Relaxed structures from a DFT study of Al on Ti's site paired with one Ti vacancy in Al2Ti (Cmmm)

They can include metastable forms and reference structures, such as a clean host or a free molecule. Learned potentials proposed many of the starting structures, and made any amorphous part.

A periodic cell (Al65Ti30), relaxed in r2SCAN:
95
Lattice="-7.8275 0 7.9828 -7.8275 0 -7.9828 7.8275 -12.0748 0" pbc="T T T"
Al -3.922 -6.017 -7.978
Al -1.963 -9.982 -5.993
Al -3.92 -8.099 -5.993
Al -5.867 -6.002 -5.975
Al -3.935 -3.971 -5.955
Al -5.874 -2.091 -5.978
Al -7.836 -0.003 -5.981
Al -1.974 -12.063 -3.992
Ti -3.918 -10.176 -3.994
Ti -0.002 -10.193 -3.994
Ti -5.87 -7.894 -3.994
Ti -1.961 -7.935 -3.998
Al -7.781 -5.967 -3.992
Al -3.959 -5.967 -3.996
Al -0.004 -6.046 -3.994
Ti -7.856 -1.901 -3.981
Ti -3.885 -1.9 -4.007
Al -5.87 -0.036 -3.994
Ti -1.938 -4.154 -3.95
Al -5.873 -9.988 -1.994
Al -1.964 -9.996 -1.998
Al 1.96 -10.001 -2.006
Al -7.82 -8.099 -1.995
Al -3.921 -8.116 -2.002
Al -0.004 -8.13 -2.003
Al -9.78 -5.995 -1.99
Al -5.873 -6.002 -2.013
Al -1.963 -6.048 -2
Al 1.96 -6.045 -1.994
Al -7.805 -3.971 -2.032
Al -3.931 -3.971 -2.017
Al 0.002 -3.962 -1.996
Al -9.791 -2.066 -2.038
Al -5.866 -2.091 -2.009
Al -1.95 -2.093 -1.999
Al -11.751 0.001 -1.99
Al -7.831 -0.002 -2.002
Al -3.905 -0.003 -2.007
Ti -7.829 -10.184 0.003
Ti -3.918 -10.189 0.004
Ti 0.005 -10.189 -0.009
Ti 3.916 -10.184 -0.008
Ti -5.861 -7.957 0.006
Ti 1.948 -7.957 -0.011
Ti -9.784 -7.904 -0.002
Ti -1.956 -7.925 -0.002
Al -7.818 -6.017 -0.009
Al -3.918 -6.049 -0.01
Al 0.006 -6.049 0.005
Ti -1.956 -4.16 -0.002
Ti -5.835 -4.145 0.012
Ti 1.923 -4.145 -0.017
Al -9.784 -3.929 -0.002
Ti -11.728 -1.92 0.019
Ti -7.84 -1.92 -0.023
Ti -3.916 -1.905 -0.025
Ti 0.003 -1.905 0.021
Al -13.701 -0.01 0.013
Al -9.784 -0.015 -0.002
Al -5.866 -0.01 -0.018
Al -1.956 -0.006 -0.002
Al -5.873 -10.001 2.001
Al -1.949 -9.996 1.993
Al 1.96 -9.988 1.989
Al -7.832 -8.118 1.992
Al -3.909 -8.13 1.999
Al 0.009 -8.116 1.997
Al -9.788 -5.995 1.985
Al -5.873 -6.045 1.989
Al -1.949 -6.048 1.995
Al -7.823 -3.963 2.008
Al -3.915 -3.962 1.991
Al 0.018 -3.971 2.012
Al -9.776 -2.065 2.034
Al -5.867 -2.09 1.985
Al -1.962 -2.093 1.994
Al -11.737 -0.002 1.998
Al -7.817 0.001 1.985
Al -3.918 -0.004 1.988
Ti -1.975 -4.154 3.945
Al -1.939 -12.063 3.988
Ti -3.91 -10.193 3.989
Ti 0.005 -10.176 3.99
Ti -5.87 -7.923 3.989
Ti -1.951 -7.935 3.993
Al -3.909 -6.046 3.99
Ti -5.87 -4.157 3.989
Ti -7.83 -1.897 3.975
Ti -3.91 -1.897 4.003
Al -5.87 0.001 3.989
Al -1.949 -9.982 5.988
Al -3.908 -8.118 5.986
Al -3.917 -3.963 5.97
Al -5.873 -2.09 5.993
Al -7.822 -0.004 5.99

A periodic cell (Al65Ti30), relaxed in r2SCAN:
95
Lattice="-7.8275 0 7.9828 -7.8275 0 -7.9828 7.8275 -12.0748 0" pbc="T T T"
Al -1.965 -9.975 -5.992
Al -3.914 -8.111 -5.989
Al -3.91 -3.96 -5.975
Al -5.87 -2.086 -6.001
Al -7.836 0.001 -5.994
Al -1.957 -12.061 -3.989
Al 1.957 -12.072 -4.01
Ti -3.921 -10.169 -3.968
Ti 0.006 -10.169 -4.016
Ti -5.874 -7.918 -4.005
Ti -1.958 -7.934 -3.995
Al -7.825 -6.041 -3.985
Al -3.918 -6.042 -3.988
Ti -1.956 -4.169 -3.951
Ti -5.871 -4.135 -4.004
Ti -7.831 -1.897 -3.986
Ti -3.909 -1.898 -4.012
Al -3.909 -12.072 -1.984
Al 0.01 -12.072 -2.001
Al -5.874 -9.985 -1.977
Al -1.952 -9.987 -1.994
Al 1.958 -9.994 -2
Al -7.819 -8.106 -1.979
Al -3.927 -8.116 -1.983
Al -0.001 -8.124 -2.001
Al -5.871 -6.069 -1.979
Al -1.967 -6.057 -1.986
Al -9.78 -6.005 -1.98
Al -7.812 -3.97 -2.02
Al -3.924 -3.97 -1.996
Al -0.002 -3.955 -1.993
Al -9.775 -2.061 -2.038
Al -5.869 -2.095 -1.999
Al -1.963 -2.085 -1.996
Al -3.919 0 -2.006
Al -5.873 -12.045 -0.001
Ti -7.857 -10.18 -0.001
Ti -3.893 -10.183 -0.001
Ti 0.006 -10.191 -0.001
Ti 3.911 -10.185 -0.001
Ti -9.801 -7.92 -0.001
Ti -1.943 -7.939 -0.001
Ti 1.946 -7.937 -0.001
Al -7.765 -6.114 -0.001
Al -3.968 -6.127 -0.001
Al -11.741 -6.007 -0.001
Al -0.005 -6.043 -0.001
Ti -5.842 -4.161 -0.001
Ti -1.963 -4.155 -0.001
Ti 1.927 -4.141 -0.001
Al -9.751 -3.946 -0.001
Ti -11.707 -1.907 -0.001
Ti -7.844 -1.921 -0.001
Ti -3.916 -1.898 -0.001
Ti -0.005 -1.882 -0.001
Al -9.766 -0.015 -0.001
Al -5.869 -0.01 -0.001
Al -1.975 -0.004 -0.001
Al -3.909 -12.072 1.982
Al 0.01 -12.072 2
Al -5.874 -9.985 1.975
Al -1.952 -9.987 1.993
Al 1.958 -9.994 1.999
Al -7.819 -8.106 1.978
Al -3.927 -8.116 1.982
Al -0.001 -8.124 2
Al -5.871 -6.069 1.978
Al -1.967 -6.057 1.984
Al -9.78 -6.005 1.978
Al 1.96 -6.028 1.988
Al -7.812 -3.97 2.019
Al -3.924 -3.97 1.994
Al -0.002 -3.955 1.991
Al -9.775 -2.061 2.036
Al -5.869 -2.096 1.998
Al -1.963 -2.085 1.995
Al -3.919 0 2.005
Ti -1.956 -4.169 3.95
Al -1.957 -12.061 3.987
Al 1.957 -12.072 4.009
Ti -3.921 -10.169 3.967
Ti 0.006 -10.169 4.014
Ti -5.874 -7.917 4.004
Ti -1.958 -7.934 3.994
Al -7.825 -6.041 3.983
Al -3.918 -6.042 3.986
Ti -5.871 -4.135 4.002
Ti -7.831 -1.897 3.984
Ti -3.909 -1.898 4.01
Al -1.965 -9.975 5.99
Al -3.914 -8.111 5.988
Al -5.868 -6.028 5.993
Al -3.91 -3.96 5.973
Al -5.87 -2.086 6
Al -7.836 0.001 5.992

A periodic cell (Al65Ti30), relaxed in r2SCAN:
95
Lattice="-7.8275 0 7.9828 -7.8275 0 -7.9828 7.8275 -12.0748 0" pbc="T T T"
Al 0.004 -12.069 -5.992
Al -1.963 -9.982 -5.993
Al -3.914 -8.115 -5.989
Al -5.865 -6.032 -5.989
Al -3.905 -3.959 -5.973
Al -5.863 -2.092 -5.995
Al -1.952 -12.07 -3.994
Ti -3.915 -10.197 -3.989
Ti 0.003 -10.171 -4.004
Ti -5.872 -7.92 -3.986
Ti -1.959 -7.94 -3.993
Al -3.912 -6.037 -3.985
Ti -5.874 -4.141 -3.974
Ti -1.957 -4.147 -3.955
Ti -7.832 -1.896 -4.004
Ti -3.914 -1.901 -4.002
Al -5.877 -0.005 -3.992
Al -9.773 -2.042 -2.051
Al -5.87 -9.994 -1.993
Al -1.947 -10.012 -1.993
Al 1.953 -10.004 -1.998
Al -7.834 -8.107 -1.99
Al -3.91 -8.128 -1.996
Al 0.004 -8.135 -2.001
Al -1.956 -6.053 -1.994
Al -9.797 -5.999 -1.989
Al -5.872 -6.035 -1.985
Al -7.83 -3.968 -2.046
Al 0.004 -3.956 -1.993
Al -3.921 -3.948 -1.988
Al -5.891 -2.075 -1.98
Al -1.96 -2.083 -1.993
Al -11.735 -0.009 -1.986
Al -7.82 -0.034 -1.98
Al -3.924 -0.007 -1.992
Al 5.867 -12.069 -0.001
Ti -7.832 -10.176 -0.001
Ti -3.914 -10.191 -0.001
Ti 0.007 -10.208 -0.001
Ti 3.908 -10.183 -0.001
Ti -9.791 -7.906 -0.001
Ti -5.866 -7.932 -0.001
Ti -1.952 -7.942 -0.001
Ti 1.959 -7.941 -0.001
Al -3.91 -6.051 -0.001
Al 0.004 -6.051 -0.001
Al -11.719 -5.979 -0.001
Al -7.855 -5.977 -0.001
Ti -1.961 -4.162 -0.001
Ti -5.856 -4.136 -0.001
Ti 1.93 -4.146 -0.001
Al -9.688 -3.831 -0.001
Ti -11.696 -1.929 -0.001
Ti -3.906 -1.893 -0.001
Ti 0.002 -1.885 -0.001
Al -9.727 -0.077 -0.001
Al -5.924 -0.082 -0.001
Al -13.691 -0.005 -0.001
Al -5.87 -9.994 1.99
Al -1.947 -10.012 1.99
Al 1.953 -10.004 1.995
Al -7.834 -8.107 1.988
Al -3.91 -8.128 1.993
Al 0.004 -8.135 1.998
Al -1.956 -6.053 1.991
Al -9.797 -5.999 1.986
Al -5.872 -6.035 1.983
Al -7.83 -3.968 2.043
Al 0.004 -3.956 1.99
Al -3.92 -3.948 1.986
Al -5.891 -2.075 1.977
Al -1.96 -2.083 1.99
Al -9.773 -2.042 2.048
Al -11.735 -0.009 1.983
Al -7.82 -0.034 1.977
Al -3.924 -0.007 1.989
Al -1.952 -12.07 3.991
Ti -3.915 -10.197 3.986
Ti 0.003 -10.171 4.001
Ti -5.872 -7.92 3.984
Ti -1.959 -7.94 3.99
Al -7.832 -6.039 3.983
Al -3.912 -6.037 3.982
Al -0.004 -6.039 3.997
Ti -5.874 -4.141 3.972
Ti -1.957 -4.147 3.952
Ti -7.832 -1.896 4.001
Ti -3.914 -1.901 3.999
Al -5.877 -0.005 3.989
Al 0.004 -12.069 5.989
Al -1.963 -9.982 5.99
Al -3.914 -8.115 5.986
Al -5.865 -6.032 5.986
Al -3.905 -3.959 5.97
Al -5.863 -2.092 5.992

A periodic cell (Al65Ti30), relaxed in r2SCAN:
95
Lattice="-7.8275 0 7.9828 -7.8275 0 -7.9828 7.8275 -12.0748 0" pbc="T T T"
Al -1.957 -9.975 -5.974
Al -3.905 -8.104 -5.982
Al -5.859 -6.042 -5.989
Al -3.912 -3.972 -5.971
Al -5.867 -2.09 -5.995
Al -7.818 0 -5.979
Al -1.957 -12.037 -3.992
Ti -3.936 -10.179 -3.999
Ti 0.023 -10.179 -3.999
Ti -5.885 -7.92 -3.995
Al -3.861 -6.118 -3.993
Al -0.053 -6.118 -3.993
Ti -5.864 -4.152 -3.994
Ti -7.831 -1.893 -3.975
Ti -3.904 -1.912 -4.009
Al -5.855 -0.013 -3.993
Ti -1.957 -4.174 -3.945
Al -3.929 -12.069 -2.002
Al 0.016 -12.069 -2.002
Al -5.878 -9.987 -2.004
Al -1.957 -9.986 -2.016
Al 1.964 -9.987 -2.004
Al -7.827 -8.115 -1.995
Al -3.904 -8.116 -2.014
Al -0.009 -8.116 -2.014
Al -1.957 -6.093 -2.019
Al -9.784 -5.99 -1.984
Al -5.865 -6.041 -1.999
Al 1.952 -6.041 -1.999
Al -7.822 -3.961 -2.014
Al -3.909 -3.969 -1.995
Al -0.004 -3.969 -1.995
Al -9.784 -2.058 -2.037
Al -5.863 -2.091 -1.99
Al -1.957 -2.091 -1.989
Al -3.911 -0.001 -1.994
Al -5.874 -12.068 -0.002
Al -1.957 -12.073 -0.016
Al 1.96 -12.068 -0.002
Al 5.871 -12.064 0.014
Ti -7.835 -10.164 0.021
Ti -3.912 -10.17 -0.023
Ti -0.001 -10.171 -0.023
Ti 3.921 -10.164 0.021
Ti -9.784 -7.929 -0.026
Ti -5.86 -7.943 -0.002
Ti -1.957 -7.938 0.008
Ti 1.947 -7.943 -0.002
Al -11.738 -6.022 0.001
Al -7.831 -6.022 0.001
Al -3.907 -6.05 -0.009
Al -0.006 -6.05 -0.009
Ti -5.84 -4.156 0
Ti 1.927 -4.156 0
Ti -1.957 -4.142 0.005
Al -9.784 -3.932 0.009
Ti -11.719 -1.905 -0.006
Ti -7.85 -1.905 -0.006
Ti -3.913 -1.887 0.005
Ti -0.001 -1.887 0.005
Al -3.915 -12.072 1.984
Al 0.001 -12.072 1.984
Al -5.866 -9.986 1.998
Al -1.957 -9.997 1.994
Al 1.952 -9.986 1.998
Al -7.837 -8.104 2
Al -3.913 -8.123 1.995
Al -0.001 -8.123 1.995
Al -9.784 -6.034 1.995
Al -5.882 -6.042 1.994
Al -1.957 -6.044 1.99
Al -7.83 -3.972 2.012
Al -3.92 -3.957 1.997
Al 0.006 -3.957 1.997
Al -9.784 -2.065 2.027
Al -5.874 -2.09 1.988
Al -1.957 -2.079 1.999
Al -3.923 0 2.004
Ti -1.957 -4.154 3.948
Ti -3.912 -10.19 3.988
Ti -0.001 -10.19 3.988
Ti -5.856 -7.92 3.987
Ti -1.957 -7.929 3.995
Al -3.914 -6.035 3.99
Al 0 -6.035 3.99
Ti -5.877 -4.152 3.989
Ti -7.837 -1.912 3.974
Ti -3.91 -1.893 4.007
Al -9.784 -0.002 3.987
Al -5.886 -0.012 3.989
Al -1.957 -9.984 5.985
Al -3.914 -8.115 5.988
Al -3.919 -3.961 5.969
Al -5.878 -2.091 5.993
Al -7.83 -0.001 5.989

A periodic cell (Al65Ti30), relaxed in r2SCAN:
95
Lattice="-7.8275 0 7.9828 -7.8275 0 -7.9828 7.8275 -12.0748 0" pbc="T T T"
Al -1.95 -9.983 -5.988
Al -3.907 -8.117 -5.995
Al -3.905 -3.968 -5.979
Al -5.868 -2.092 -5.995
Al -7.821 -0.004 -5.981
Ti -3.914 -10.188 -3.999
Ti 0.002 -10.187 -3.987
Ti -5.871 -7.932 -4
Ti -1.958 -7.924 -3.995
Al -3.918 -6.04 -3.985
Ti -5.865 -4.154 -4.013
Ti -7.825 -1.914 -3.96
Ti -3.915 -1.919 -3.982
Al -9.784 -0.005 -3.993
Al -5.869 -0.014 -3.978
Ti -1.958 -4.16 -3.945
Al -5.872 -9.988 -2.006
Al -1.963 -9.996 -1.999
Al 1.96 -10 -1.994
Al -7.822 -8.102 -1.996
Al -3.923 -8.114 -1.996
Al -0.003 -8.13 -1.996
Al -9.774 -5.992 -1.981
Al -5.881 -5.986 -1.968
Al -1.966 -6.046 -1.984
Al 1.964 -6.045 -1.989
Al -7.821 -3.977 -2.036
Al -3.933 -3.972 -1.974
Al 0.004 -3.962 -1.997
Al -9.787 -2.068 -2.041
Al -5.872 -2.107 -1.972
Al -1.952 -2.094 -1.992
Al -11.749 -0.003 -2.001
Al -7.83 -0.002 -1.989
Al -3.904 -0.006 -1.992
Al 5.888 -12.065 -0.002
Ti -7.824 -10.17 -0.002
Ti -3.922 -10.18 -0.002
Ti 0.002 -10.194 -0.002
Ti 3.919 -10.19 -0.002
Ti -9.779 -7.916 -0.002
Ti -5.867 -7.915 -0.002
Ti -1.964 -7.936 -0.002
Ti 1.953 -7.947 -0.002
Al -0.001 -6.055 -0.002
Al -11.73 -6.012 -0.002
Al -3.968 -5.965 -0.002
Al -7.789 -5.931 -0.002
Ti -1.937 -4.151 -0.002
Ti 1.925 -4.149 -0.002
Al -9.757 -3.922 -0.002
Ti -11.711 -1.912 -0.002
Ti -7.864 -1.907 -0.002
Ti -3.89 -1.892 -0.002
Ti 0.001 -1.886 -0.002
Al -13.698 0 -0.002
Al -9.797 -0.002 -0.002
Al -5.868 -0.037 -0.002
Al -5.872 -9.988 2.002
Al -1.963 -9.996 1.996
Al 1.96 -10 1.99
Al -7.822 -8.102 1.992
Al -3.923 -8.114 1.993
Al -0.003 -8.13 1.992
Al -9.774 -5.993 1.977
Al -5.881 -5.986 1.964
Al -1.966 -6.047 1.98
Al 1.964 -6.045 1.986
Al -7.821 -3.977 2.032
Al -3.933 -3.972 1.97
Al 0.004 -3.962 1.993
Al -9.787 -2.068 2.037
Al -5.872 -2.107 1.968
Al -1.952 -2.094 1.988
Al -11.749 -0.003 1.997
Al -7.83 -0.002 1.986
Al -3.904 -0.006 1.988
Ti -1.958 -4.161 3.941
Ti -3.914 -10.188 3.995
Ti 0.002 -10.187 3.984
Ti -5.871 -7.932 3.996
Ti -1.958 -7.924 3.991
Al -7.824 -6.043 3.989
Al -3.918 -6.04 3.981
Al 0.004 -6.043 3.99
Ti -5.865 -4.154 4.009
Ti -7.825 -1.914 3.956
Ti -3.915 -1.919 3.978
Al -9.784 -0.005 3.989
Al -5.869 -0.014 3.974
Al -1.95 -9.983 5.984
Al -3.907 -8.117 5.991
Al -3.905 -3.969 5.975
Al -5.868 -2.092 5.991
Al -7.821 -0.004 5.977

A periodic cell (Al65Ti30), relaxed in r2SCAN:
95
Lattice="-7.8275 0 7.9828 -7.8275 0 -7.9828 7.8275 -12.0748 0" pbc="T T T"
Al -1.956 -9.985 -6.02
Al -3.889 -8.095 -6.035
Al -3.909 -3.977 -5.983
Al -5.865 -2.09 -5.988
Al -7.813 -0.003 -5.993
Al -1.956 -12.063 -4.007
Al 1.958 -12.069 -3.993
Ti -3.904 -10.165 -4.024
Ti -0.008 -10.165 -4.024
Ti -5.87 -7.912 -3.993
Ti -1.956 -7.935 -3.985
Al -3.903 -6.041 -4.001
Al -0.009 -6.041 -4.001
Ti -5.87 -4.168 -3.993
Ti -7.833 -1.9 -3.983
Ti -3.906 -1.9 -4.002
Ti -1.956 -4.141 -3.942
Al -3.914 -12.071 -2.004
Al 0.002 -12.071 -2.003
Al -5.863 -9.986 -1.998
Al -1.956 -9.996 -2.001
Al 1.951 -9.986 -1.998
Al -3.911 -8.123 -2.004
Al -0.001 -8.123 -2.004
Al -9.784 -6.03 -1.968
Al -5.875 -6.041 -1.985
Al -1.956 -6.044 -1.993
Al 1.963 -6.041 -1.985
Al -7.831 -3.977 -2.002
Al -3.919 -3.957 -1.995
Al 0.006 -3.957 -1.995
Al -9.783 -2.068 -2.037
Al -5.875 -2.09 -1.997
Al -1.956 -2.079 -1.988
Al -3.926 -0.003 -1.992
Al -7.85 -8.095 -1.95
Al 5.872 -12.046 -0.001
Ti -7.794 -10.195 -0.001
Ti -3.915 -10.193 -0.001
Ti 0.003 -10.193 -0.001
Ti 3.882 -10.195 -0.001
Ti -5.838 -7.948 -0.001
Ti -1.956 -7.935 -0.001
Ti 1.926 -7.948 -0.001
Al -7.851 -6.081 -0.001
Al 3.939 -6.081 -0.001
Al -3.912 -6.043 -0.001
Al -0.001 -6.043 -0.001
Ti -1.956 -4.15 -0.001
Ti -5.839 -4.138 -0.001
Ti 1.927 -4.138 -0.001
Al -9.783 -3.977 -0.001
Ti -11.713 -1.919 -0.001
Ti -7.854 -1.919 -0.001
Ti -3.919 -1.883 -0.001
Ti 0.007 -1.884 -0.001
Al -13.679 -0.015 -0.001
Al -9.783 -0.014 -0.001
Al -5.888 -0.015 -0.001
Al -7.85 -8.095 1.947
Al -3.914 -12.071 2.001
Al 0.002 -12.071 2.001
Al -5.863 -9.986 1.996
Al -1.956 -9.996 1.999
Al 1.951 -9.986 1.996
Al -3.911 -8.123 2.002
Al -0.001 -8.123 2.002
Al -9.783 -6.03 1.966
Al -5.875 -6.041 1.983
Al -1.956 -6.044 1.991
Al 1.963 -6.041 1.983
Al -7.831 -3.977 2
Al -3.918 -3.957 1.993
Al 0.006 -3.957 1.993
Al -9.783 -2.068 2.035
Al -5.875 -2.09 1.995
Al -1.956 -2.079 1.986
Al -3.926 -0.003 1.99
Ti -1.956 -4.141 3.94
Al -1.956 -12.063 4.005
Al 1.958 -12.069 3.99
Ti -3.904 -10.165 4.022
Ti -0.008 -10.165 4.022
Ti -5.87 -7.912 3.99
Ti -1.956 -7.935 3.982
Al -3.903 -6.041 3.999
Al -0.009 -6.041 3.999
Ti -5.87 -4.168 3.99
Ti -7.833 -1.9 3.981
Ti -3.906 -1.9 4
Al -1.956 -9.985 6.018
Al -3.889 -8.095 6.033
Al -3.909 -3.976 5.98
Al -5.865 -2.09 5.986
Al -7.813 -0.003 5.99

A periodic cell (Al65Ti30), relaxed in r2SCAN:
95
Lattice="-7.8275 0 7.9828 -7.8275 0 -7.9828 7.8275 -12.0748 0" pbc="T T T"
Al -1.957 -9.982 -5.991
Al -3.905 -8.114 -5.995
Al -3.895 -3.974 -5.975
Al -5.863 -2.096 -6.004
Al -7.828 -0.002 -5.991
Al -1.958 -12.073 -3.994
Al 1.958 -12.073 -3.994
Ti -3.914 -10.187 -3.993
Ti 0 -10.174 -4.005
Ti -5.868 -7.924 -3.998
Ti -1.959 -7.924 -3.988
Al -3.914 -6.038 -3.993
Al 0 -6.048 -3.978
Ti -5.877 -4.162 -4.043
Ti -7.827 -1.897 -3.981
Ti -3.914 -1.909 -3.993
Ti -1.951 -4.162 -3.943
Al -7.828 -3.951 -2.074
Al 0 -12.072 -1.998
Al -5.871 -9.983 -1.996
Al -1.959 -9.999 -2
Al 1.959 -9.999 -2
Al -7.828 -8.076 -1.98
Al -3.922 -8.114 -1.992
Al 0 -8.132 -1.995
Al -9.732 -5.994 -1.978
Al -5.923 -5.994 -1.977
Al -1.969 -6.048 -1.982
Al 1.969 -6.048 -1.982
Al -3.933 -3.974 -2.011
Al 0 -3.963 -1.987
Al -9.778 -2.072 -2.039
Al -5.877 -2.071 -2.039
Al -1.965 -2.096 -1.983
Al -11.742 -0.006 -1.995
Al -3.914 -0.006 -1.994
Ti -7.827 -10.153 -0.002
Ti -3.921 -10.188 -0.002
Ti 0 -10.197 -0.002
Ti 3.921 -10.187 -0.002
Ti -9.784 -7.921 -0.002
Ti -5.87 -7.923 -0.003
Ti -1.959 -7.948 -0.002
Ti 1.96 -7.947 -0.003
Al 0 -6.058 -0.002
Al -11.7 -6.008 -0.002
Al -3.955 -6.008 -0.002
Ti -1.937 -4.157 -0.002
Ti 1.938 -4.157 -0.003
Al -9.668 -4.013 -0.001
Al -5.988 -4.011 -0.004
Ti -7.827 -1.952 -0.002
Ti -11.691 -1.937 -0.002
Ti -3.965 -1.937 -0.002
Ti 0 -1.891 -0.002
Al -13.696 -0.006 -0.002
Al -9.783 -0.018 -0.002
Al -5.872 -0.017 -0.002
Al -1.959 -0.006 -0.002
Al 0 -12.072 1.994
Al -5.871 -9.983 1.992
Al -1.959 -9.999 1.996
Al 1.959 -9.999 1.996
Al -7.827 -8.076 1.976
Al -3.922 -8.114 1.987
Al 0 -8.132 1.991
Al -9.732 -5.994 1.974
Al -5.923 -5.995 1.972
Al -1.969 -6.048 1.978
Al 1.969 -6.048 1.978
Al -3.933 -3.974 2.007
Al 0 -3.963 1.982
Al -9.779 -2.072 2.035
Al -5.876 -2.072 2.035
Al -1.965 -2.096 1.979
Al -11.742 -0.007 1.99
Al -3.913 -0.006 1.99
Al -7.827 -3.951 2.07
Ti -1.951 -4.162 3.939
Al -1.958 -12.073 3.99
Al 1.958 -12.073 3.99
Ti -3.914 -10.187 3.989
Ti 0 -10.173 4.001
Ti -5.868 -7.924 3.995
Ti -1.96 -7.924 3.984
Al -3.914 -6.038 3.989
Al 0 -6.048 3.974
Ti -5.877 -4.162 4.039
Ti -7.828 -1.897 3.977
Ti -3.914 -1.909 3.99
Al -1.957 -9.982 5.987
Al -3.905 -8.113 5.991
Al -3.894 -3.974 5.971
Al -5.863 -2.095 5.999
Al -7.828 -0.002 5.987

A periodic cell (Al65Ti30), relaxed in r2SCAN:
95
Lattice="-7.8275 0 7.9828 -7.8275 0 -7.9828 7.8275 -12.0748 0" pbc="T T T"
Al -1.962 -9.983 -5.988
Al -3.901 -8.104 -6
Al -5.856 -6.021 -6.005
Al -3.897 -3.967 -5.973
Al -5.863 -2.091 -6
Al -7.832 -0.004 -5.989
Al -1.959 -12.065 -3.985
Ti -3.921 -10.174 -3.974
Ti 0.004 -10.176 -4.003
Ti -5.873 -7.909 -4.049
Ti -1.959 -7.929 -3.991
Al -3.914 -6.037 -3.993
Al 0 -6.037 -3.975
Ti -5.869 -4.146 -3.994
Ti -7.832 -1.899 -3.982
Ti -3.906 -1.901 -4.011
Al -5.869 -0.009 -4.001
Ti -1.955 -4.165 -3.936
Al 0.004 -12.071 -1.996
Al -5.883 -10.004 -2.035
Al -1.965 -9.984 -1.985
Al 1.96 -9.992 -1.994
Al -7.844 -8.11 -2.039
Al -3.931 -8.108 -2.012
Al -0.004 -8.123 -1.989
Al -5.918 -6.076 -1.98
Al -1.971 -6.053 -1.98
Al -9.738 -5.998 -1.98
Al -7.811 -3.965 -2.039
Al -3.926 -3.971 -1.986
Al 0.004 -3.951 -1.989
Al -9.772 -2.07 -2.035
Al -5.866 -2.091 -1.997
Al -1.961 -2.082 -1.994
Al -11.741 0 -1.98
Al -3.914 0 -2.005
Al -5.874 -12.068 -0.001
Al 5.865 -12.072 -0.001
Ti 0.004 -10.191 -0.001
Ti 3.92 -10.182 -0.001
Ti -7.818 -10.149 -0.001
Ti -3.971 -10.135 -0.001
Al -6.029 -8.044 -0.001
Ti -9.788 -7.927 -0.001
Ti -1.939 -7.931 -0.001
Ti 1.956 -7.932 -0.001
Al -3.96 -6.083 -0.001
Al -11.695 -5.992 -0.001
Al 0 -6.037 -0.001
Ti -5.867 -4.147 -0.001
Ti -1.957 -4.142 -0.001
Ti 1.938 -4.143 -0.001
Al -9.627 -4.031 -0.001
Ti -11.684 -1.94 -0.001
Ti -7.837 -1.926 -0.001
Ti -3.921 -1.892 -0.001
Ti -0.004 -1.884 -0.001
Al -9.781 -0.006 -0.001
Al -5.866 -0.003 -0.001
Al 0.004 -12.071 1.994
Al -5.883 -10.004 2.032
Al -1.965 -9.984 1.983
Al 1.96 -9.992 1.992
Al -7.844 -8.11 2.037
Al -3.931 -8.108 2.009
Al -0.004 -8.123 1.987
Al -5.918 -6.076 1.978
Al -1.971 -6.053 1.977
Al -9.738 -5.998 1.978
Al -7.811 -3.965 2.037
Al -3.926 -3.971 1.983
Al 0.004 -3.951 1.987
Al -9.772 -2.07 2.032
Al -5.866 -2.091 1.995
Al -1.961 -2.082 1.992
Al -11.741 0 1.978
Al -3.914 0 2.002
Ti -1.954 -4.165 3.933
Al -1.959 -12.065 3.982
Ti -3.921 -10.173 3.972
Ti 0.004 -10.176 4
Ti -5.873 -7.909 4.047
Ti -1.958 -7.929 3.988
Al -3.914 -6.037 3.99
Al 0 -6.037 3.973
Ti -5.869 -4.146 3.992
Ti -7.832 -1.899 3.98
Ti -3.906 -1.901 4.008
Al -5.869 -0.009 3.998
Al -1.962 -9.983 5.986
Al -3.901 -8.104 5.997
Al -5.856 -6.021 6.003
Al -3.897 -3.967 5.971
Al -5.863 -2.091 5.997
Al -7.832 -0.004 5.987
